Relaxed structures from a DFT study of atomic H adsorbed on bare GaSb(110)

They can include metastable forms and reference structures, such as a clean host or a free molecule. Learned potentials proposed many of the starting structures, and made any amorphous part.

A slab (Ga30HSb30, net moment 1 μB), relaxed in r2SCAN+rVV10 with the first 24 atoms held:
61
Lattice="12.9496 0 0 0 12.209 0 0 0 26" pbc="T T F"
Sb 2.157 4.775 5.002
Sb 6.475 4.777 5
Sb 10.793 4.775 5.002
Sb 2.159 10.876 5
Sb 6.475 10.875 5.001
Sb 10.791 10.876 5
Ga 0 3.484 5.759
Ga 4.317 3.487 5.758
Ga 8.633 3.487 5.758
Ga 0 9.585 5.756
Ga 4.316 9.586 5.758
Ga 8.633 9.586 5.758
Sb 0 1.48 7.437
Sb 4.318 1.482 7.436
Sb 8.632 1.482 7.436
Ga 2.156 6.043 7.356
Ga 6.475 6.041 7.355
Ga 10.794 6.043 7.356
Sb 0 7.59 7.443
Sb 4.316 7.584 7.438
Sb 8.634 7.584 7.438
Ga 2.16 12.147 7.351
Ga 6.475 12.145 7.352
Ga 10.789 12.147 7.351
Ga 0.006 3.028 9.595
Ga 4.304 3.021 9.6
Ga 8.643 3.041 9.58
Sb 2.159 4.574 9.587
Sb 6.468 4.559 9.559
Sb 10.8 4.578 9.592
Ga 0.001 9.132 9.596
Ga 4.309 9.14 9.593
Ga 8.636 9.15 9.586
Sb 2.151 10.685 9.586
Sb 6.47 10.689 9.596
Sb 10.801 10.685 9.584
Sb 8.642 1.449 11.706
Ga 6.468 6.105 11.709
Sb 0.021 7.575 11.748
Sb 8.647 7.601 11.747
Sb 0.019 1.501 11.763
Sb 4.303 1.541 11.782
Ga 10.799 6.048 11.82
Sb 4.282 7.582 11.752
Ga 10.822 12.148 11.811
Ga 2.189 12.161 11.806
Ga 6.425 12.168 11.824
Ga 2.158 5.975 11.853
Ga 8.803 3.4 13.413
Ga 0.006 9.592 13.413
Ga 4.312 9.601 13.42
Ga 8.63 9.615 13.416
Ga 0.023 3.499 13.469
Sb 6.396 4.409 13.775
Ga 4.068 2.974 14.023
Sb 2.138 4.81 14.243
Sb 10.819 4.809 14.209
Sb 2.157 10.896 14.166
Sb 6.469 10.894 14.176
Sb 10.799 10.887 14.169
H 6.618 5.5 15.068
